Relaxed structures from a DFT study of these cases:
- H2O adsorbed on a full inhibitor layer of aniline (bound by aniline + OH* → C6H6N* + H2O; 3.6 per nm²) on wurtzite CoO(0001) with 5.7 bridging OH per nm² (a model of cobalt's native oxide)
- the reaction C6H6N* + H2O → aniline + OH* at a full inhibitor layer of aniline (bound by aniline + OH* → C6H6N* + H2O; 3.6 per nm²) on wurtzite CoO(0001) with 5.7 bridging OH per nm² (a model of cobalt's native oxide)

They can include metastable forms and reference structures, such as a clean host or a free molecule. Learned potentials proposed many of the starting structures, and made any amorphous part.

A slab (C30Co48H41N5O51), relaxed in r2SCAN+rVV10 with the first 40 atoms held:
175
Lattice="12.7368 0 0 -6.3684 11.0304 0 0 0 30" pbc="T T F"
H 1.754 0.906 6
H 8.122 0.905 6.001
H 0.161 3.662 6
H 6.529 3.664 6.001
H -1.429 6.42 6.001
H 4.937 6.42 6
H -3.023 9.176 6.001
H 3.343 9.177 6.001
O 1.616 0.841 6.953
O 7.983 0.842 6.953
O 4.662 0.851 7.036
O 11.029 0.853 7.035
O 0.023 3.599 6.952
O 3.07 3.609 7.035
O 6.391 3.6 6.953
O 9.437 3.61 7.036
O -1.568 6.356 6.953
O 1.477 6.366 7.035
O 4.799 6.357 6.953
O 7.845 6.368 7.035
O -3.161 9.113 6.953
O -0.115 9.124 7.035
O 3.206 9.114 6.953
O 6.253 9.125 7.036
Co -0.131 1.685 7.573
Co 6.237 1.686 7.574
Co -1.722 4.443 7.574
Co 4.645 4.444 7.575
Co -3.314 7.199 7.574
Co 3.053 7.201 7.575
Co -4.906 9.958 7.574
Co 1.461 9.959 7.574
Co 3.227 1.888 7.74
Co 9.595 1.89 7.74
Co 1.635 4.645 7.739
Co 8.002 4.647 7.74
Co 0.044 7.403 7.741
Co 6.411 7.405 7.74
Co -1.549 10.16 7.74
Co 4.818 10.162 7.739
O -0.062 1.835 9.541
O 6.355 1.892 9.5
O 4.694 4.518 9.542
O 3.217 7.349 9.482
O -3.18 7.372 9.53
O 1.501 10.047 9.524
O -4.785 10.149 9.523
O -1.657 4.571 9.561
O 3.151 1.825 9.701
O 9.509 1.86 9.671
O 1.562 4.553 9.694
O 7.945 4.615 9.697
O -0.024 7.346 9.702
O 6.359 7.406 9.682
O -1.562 10.092 9.701
O 4.789 10.153 9.667
Co 7.901 0.882 10.112
Co 4.767 6.375 10.119
Co 3.16 9.201 10.09
Co 6.318 3.689 10.246
Co 1.63 6.44 10.195
Co -3.23 9.211 10.222
Co 1.503 0.924 10.26
Co 4.806 0.941 10.251
Co -0.077 3.643 10.258
Co -1.646 6.403 10.253
Co 7.975 6.483 10.279
Co 6.39 9.276 10.343
Co 11.095 0.961 10.372
Co 3.141 3.651 10.408
Co 9.513 3.672 10.403
Co -0.01 9.167 10.444
O 7.861 0.678 12.007
O 4.87 6.229 12.046
O 3.232 9.09 11.988
O 1.808 6.484 12.121
O -3.216 9.21 12.149
O 1.495 0.965 12.217
O 4.903 0.995 12.192
O -0.032 3.623 12.225
O 6.374 3.667 12.193
O -1.58 6.354 12.219
O 7.934 6.563 12.238
O 10.949 0.934 12.279
O 6.426 9.375 12.287
O 3.048 3.629 12.431
O 9.404 3.597 12.373
O -0.06 9.078 12.484
Co 3.411 7.342 12.698
Co 6.269 7.454 12.686
Co 1.68 9.943 12.743
Co 3.176 1.729 12.819
Co 6.534 1.819 12.819
Co -1.678 4.506 12.764
Co 4.763 4.505 12.844
Co 1.467 4.707 12.907
Co 7.884 4.733 12.922
Co 0.104 7.149 12.868
Co -3.149 7.405 12.874
Co -1.68 10.17 12.882
Co -0.116 1.781 12.952
Co 4.694 10.09 13.002
Co 9.245 1.639 13.084
Co -4.708 10.211 13.079
O 4.776 8.106 13.977
O 3.342 0.145 14.077
O 3.041 10.701 14.075
H -0.997 3.786 14.407
N 0.709 5.875 14.41
H 7.468 8.272 14.379
N 7.672 2.097 14.469
N -0.678 1.427 14.748
H 7.769 3.081 14.733
H 5.493 3.362 14.652
N -2.721 7.767 14.707
H 0.283 10.653 14.663
H 11.111 1.063 14.815
N 7.489 5.154 14.809
H 1.479 6.372 14.857
H 4.832 7.827 14.899
H 3.262 0.087 15.036
C 5.205 4.352 15.011
H 2.843 10.626 15.014
C -1.251 4.617 15.087
H 8.136 5.83 15.213
H -1.881 7.437 15.168
C -4.805 8.878 15.158
H 1.757 2.247 15.257
H 3.156 3.782 15.311
C 6.264 5.26 15.361
C -0.268 5.587 15.358
C -3.469 8.549 15.52
C 6.947 0.061 15.615
C 7.454 1.369 15.643
C 3.917 4.514 15.554
H 9.725 3.612 15.739
H 6.087 9.829 15.71
C -0.199 1.762 15.985
C -2.306 4.402 15.966
C 7.115 9.64 16.001
C 1.122 2.217 16.143
C 5.943 6.259 16.323
C 3.617 5.556 16.411
C -0.354 6.274 16.579
H 6.733 6.923 16.66
C -2.995 9.081 16.742
H 0.075 9.326 16.699
H 2.622 5.655 16.829
C 4.663 6.4 16.819
H 0.415 7 16.829
C 0.445 10.342 16.774
C 7.735 1.918 16.906
H 8.076 2.947 16.967
H -1.98 8.861 17.045
H 10.706 1.349 17.05
C 11.737 1.683 17.143
C -2.42 5.142 17.133
C -5.13 10.142 17.192
C 1.619 2.568 17.387
C -1.412 6.048 17.449
H 2.648 2.898 17.479
H 4.469 7.181 17.548
C -3.809 9.852 17.548
H 9.492 4.977 17.815
H -5.746 10.759 17.83
C 0.766 10.886 18.013
C 7.575 1.174 18.066
C -0.5 2.048 18.382
H -1.455 6.597 18.383
C 0.814 2.491 18.521
H -3.411 10.245 18.478
H 0.655 10.302 18.918
H 7.8 1.631 19.023
H -1.145 1.986 19.252
H 1.204 2.769 19.492

A slab (C24Co48H36N4O52), relaxed in r2SCAN+rVV10 with the first 40 atoms held:
164
Lattice="12.7368 0 0 -6.3684 11.0304 0 0 0 30" pbc="T T F"
H 1.754 0.906 6
H 8.122 0.905 6.001
H 0.161 3.662 6
H 6.529 3.664 6.001
H -1.429 6.42 6.001
H 4.937 6.42 6
H -3.023 9.176 6.001
H 3.343 9.177 6.001
O 1.616 0.841 6.953
O 7.983 0.842 6.953
O 4.662 0.851 7.036
O 11.029 0.853 7.035
O 0.023 3.599 6.952
O 3.07 3.609 7.035
O 6.391 3.6 6.953
O 9.437 3.61 7.036
O -1.568 6.356 6.953
O 1.477 6.366 7.035
O 4.799 6.357 6.953
O 7.845 6.368 7.035
O -3.161 9.113 6.953
O -0.115 9.124 7.035
O 3.206 9.114 6.953
O 6.253 9.125 7.036
Co -0.131 1.685 7.573
Co 6.237 1.686 7.574
Co -1.722 4.443 7.574
Co 4.645 4.444 7.575
Co -3.314 7.199 7.574
Co 3.053 7.201 7.575
Co -4.906 9.958 7.574
Co 1.461 9.959 7.574
Co 3.227 1.888 7.74
Co 9.595 1.89 7.74
Co 1.635 4.645 7.739
Co 8.002 4.647 7.74
Co 0.044 7.403 7.741
Co 6.411 7.405 7.74
Co -1.549 10.16 7.74
Co 4.818 10.162 7.739
O -0.069 1.835 9.541
O 6.353 1.89 9.505
O 4.699 4.513 9.545
O -1.632 4.596 9.548
O 3.226 7.338 9.488
O -3.185 7.376 9.528
O 1.504 10.032 9.523
O -4.808 10.144 9.524
O 3.154 1.816 9.702
O 9.508 1.868 9.67
O 1.567 4.547 9.694
O 7.91 4.632 9.687
O -0.003 7.354 9.702
O 6.359 7.408 9.688
O -1.559 10.086 9.7
O 4.779 10.135 9.669
Co 7.898 0.866 10.092
Co 4.775 6.366 10.136
Co 3.154 9.186 10.111
Co -1.635 6.43 10.241
Co 1.639 6.432 10.206
Co -3.237 9.22 10.207
Co 1.498 0.922 10.252
Co 4.809 0.931 10.261
Co 11.094 0.942 10.348
Co -0.071 3.644 10.259
Co 6.312 3.683 10.276
Co 9.508 3.715 10.323
Co 7.974 6.49 10.303
Co 3.147 3.645 10.407
Co 6.378 9.27 10.372
Co -0.007 9.171 10.464
O 7.909 0.647 11.99
O 3.207 9.053 12.011
O 4.893 6.197 12.066
O 1.813 6.454 12.134
O -3.248 9.241 12.13
O 1.48 0.976 12.208
O 4.914 0.968 12.203
O -0.045 3.605 12.225
O 6.385 3.643 12.226
O -1.557 6.399 12.2
O 10.938 0.897 12.268
O 9.423 3.708 12.288
O 7.953 6.553 12.254
O 6.384 9.377 12.321
O 3.05 3.624 12.427
O -0.05 9.09 12.498
Co -1.657 4.564 12.743
Co 3.424 7.299 12.703
Co 6.281 7.443 12.711
Co 3.178 1.726 12.799
Co 6.559 1.781 12.791
Co 9.309 1.789 12.809
Co -3.139 7.435 12.849
Co 1.694 9.941 12.823
Co 4.77 4.475 12.882
Co 1.456 4.681 12.921
Co 0.128 7.16 12.878
Co -1.693 10.142 12.926
Co -0.13 1.767 12.96
Co 7.885 4.711 13.014
Co 4.623 10.076 13.044
Co -4.735 10.226 13.062
O 4.765 8.076 14.006
O 3.323 0.176 14.073
O 7.909 2.14 14.236
O 2.969 10.522 14.286
H -1.087 3.767 14.389
N 0.662 5.836 14.416
H 7.552 8.271 14.404
N -2.59 7.93 14.624
N -0.744 1.391 14.733
H 5.685 3.31 14.706
H 11.04 1.033 14.785
H 8.034 1.372 14.81
N 7.409 5.342 14.798
H 1.433 6.305 14.891
H 4.839 7.733 14.907
H 3.205 0.131 15.029
C 5.259 4.262 15.025
C -1.348 4.616 15.045
H 3.012 9.93 15.045
H -1.743 7.602 15.075
H 7.988 6.081 15.19
C -4.727 8.89 15.176
H 1.663 2.252 15.268
H 3.285 3.473 15.312
C -0.349 5.565 15.34
C 6.204 5.294 15.374
C 3.953 4.294 15.548
C -3.358 8.653 15.478
H 9.541 3.696 15.623
H 6.142 9.758 15.783
C -2.451 4.444 15.879
C -0.287 1.733 15.976
C -5.548 9.624 16.037
C 1.024 2.21 16.149
C 5.768 6.254 16.337
C 3.523 5.315 16.376
C -0.46 6.268 16.549
H 6.483 6.989 16.693
C -2.861 9.23 16.67
H 2.513 5.318 16.767
C 4.47 6.263 16.802
H 0.312 6.986 16.814
H -1.815 9.084 16.919
H 10.617 1.286 17.017
C -2.578 5.201 17.034
C 11.639 1.64 17.126
C -5.035 10.172 17.2
C 1.501 2.57 17.397
C -1.554 6.079 17.382
H 2.524 2.914 17.502
H 4.181 7.018 17.527
C -3.686 9.962 17.504
H 9.299 5.075 17.68
H -5.657 10.766 17.854
H -1.618 6.64 18.307
C -0.619 2.017 18.37
H -3.275 10.393 18.41
C 0.685 2.483 18.523
H 11.464 1.947 19.233
H 1.058 2.773 19.497

A slab (C24Co48H36N4O52), relaxed in r2SCAN+rVV10 with the first 40 atoms held:
164
Lattice="12.7368 0 0 -6.3684 11.0304 0 0 0 30" pbc="T T F"
H 1.754 0.906 6
H 8.122 0.905 6.001
H 0.161 3.662 6
H 6.529 3.664 6.001
H -1.429 6.42 6.001
H 4.937 6.42 6
H -3.023 9.176 6.001
H 3.343 9.178 6.001
O 1.616 0.842 6.953
O 7.983 0.842 6.953
O 4.662 0.851 7.036
O 11.029 0.853 7.035
O 0.023 3.598 6.952
O 3.07 3.609 7.035
O 6.391 3.6 6.953
O 9.437 3.61 7.036
O -1.568 6.356 6.953
O 1.477 6.366 7.036
O 4.799 6.357 6.953
O 7.845 6.368 7.035
O -3.161 9.113 6.953
O -0.115 9.124 7.035
O 3.206 9.114 6.953
O 6.253 9.126 7.036
Co -0.131 1.685 7.573
Co 6.238 1.686 7.574
Co -1.722 4.443 7.574
Co 4.645 4.444 7.574
Co -3.314 7.199 7.574
Co 3.053 7.201 7.574
Co -4.906 9.958 7.574
Co 1.46 9.959 7.574
Co 3.228 1.888 7.74
Co 9.595 1.89 7.74
Co 1.635 4.645 7.739
Co 8.002 4.647 7.74
Co 0.044 7.403 7.741
Co 6.411 7.405 7.739
Co -1.55 10.16 7.74
Co 4.818 10.162 7.739
O -0.111 1.854 9.526
O 6.327 1.864 9.516
O 4.707 4.533 9.543
O -1.634 4.593 9.548
O 3.245 7.345 9.485
O -3.196 7.35 9.537
O 1.517 10.023 9.518
O -4.81 10.152 9.509
O 3.207 1.818 9.7
O 9.494 1.861 9.671
O 1.566 4.535 9.693
O 7.91 4.643 9.705
O -0.003 7.335 9.701
O 6.397 7.411 9.699
O -1.55 10.086 9.698
O 4.782 10.139 9.671
Co 7.886 0.854 10.096
Co 1.499 0.96 10.132
Co 4.797 6.385 10.14
Co 3.161 9.188 10.141
Co 1.656 6.429 10.179
Co -3.227 9.212 10.155
Co -0.078 3.649 10.27
Co 6.308 3.665 10.254
Co 9.511 3.707 10.318
Co -1.638 6.421 10.251
Co 4.815 0.901 10.352
Co 11.076 0.938 10.363
Co 3.159 3.649 10.392
Co 7.981 6.49 10.381
Co 6.376 9.275 10.369
Co 0.003 9.164 10.454
O 7.865 0.645 11.99
O 3.202 9.069 12.033
O 1.463 1.083 12.058
O 4.961 6.245 12.069
O 1.868 6.453 12.104
O -3.332 9.234 12.066
O -0.035 3.626 12.238
O 6.35 3.603 12.209
O -1.574 6.383 12.216
O 4.882 0.865 12.31
O 10.938 0.9 12.284
O 9.449 3.682 12.286
O 6.352 9.385 12.325
O 3.079 3.635 12.413
O 7.991 6.546 12.373
O -0.059 9.051 12.454
Co 3.459 7.326 12.704
Co 3.158 1.731 12.769
Co 9.295 1.763 12.819
Co -1.65 4.548 12.781
Co 4.78 4.519 12.847
Co 0.156 7.132 12.799
Co 6.328 7.479 12.783
Co 1.641 9.947 12.84
Co -4.777 10.312 12.822
Co 6.517 1.748 12.851
Co -0.12 1.774 12.928
Co 1.491 4.694 12.899
Co 7.869 4.667 12.942
Co -3.091 7.497 12.875
Co -1.765 10.023 13.094
Co 4.587 10.085 13.146
O 3.018 0.167 14.032
O 4.808 8.093 14.02
O 7.917 1.977 14.247
O 2.909 10.391 14.28
N 0.709 5.856 14.379
N -2.22 8.371 14.445
H -0.838 3.66 14.453
N -0.577 1.193 14.7
H 7.881 2.834 14.713
H 5.42 3.19 14.65
H 7.879 8.232 14.74
H 9.004 0.137 14.787
H 11.201 0.859 14.783
H 1.443 6.404 14.826
H -1.329 8.003 14.775
N 7.543 4.802 14.891
H 2.846 0.18 14.981
C 5.194 4.197 15.005
H 4.764 7.865 14.955
C -1.166 4.486 15.095
H 1.771 2.246 15.196
H 3.097 3.788 15.232
H 8.216 5.413 15.349
C -0.289 5.568 15.308
C 6.301 5.029 15.382
C 3.901 4.465 15.492
C -4.352 8.73 15.568
C -2.952 8.804 15.559
H 9.892 3.363 15.803
C -0.071 1.455 15.948
C -2.223 4.236 15.97
C 1.198 2.044 16.099
C 3.651 5.539 16.328
C 6.021 6.072 16.303
C -0.499 6.363 16.445
H 6.846 6.685 16.65
H 0.174 7.194 16.639
H 6.557 9.225 16.57
C -5.097 9.259 16.616
H 2.653 5.719 16.708
C -2.326 9.391 16.672
H -1.243 9.473 16.679
C 4.74 6.312 16.758
H 10.949 0.74 17.035
C 11.932 1.196 17.123
C -2.449 5.066 17.057
C 1.696 2.376 17.349
C -1.563 6.116 17.297
H 2.676 2.834 17.43
H 4.578 7.116 17.47
H 9.463 4.877 17.732
C -4.463 9.835 17.708
C -3.071 9.887 17.731
H -1.711 6.758 18.158
C -0.307 1.542 18.368
C 0.947 2.136 18.498
H -5.042 10.264 18.514
H -2.563 10.343 18.573
H 11.831 1.348 19.251
H 1.333 2.405 19.473
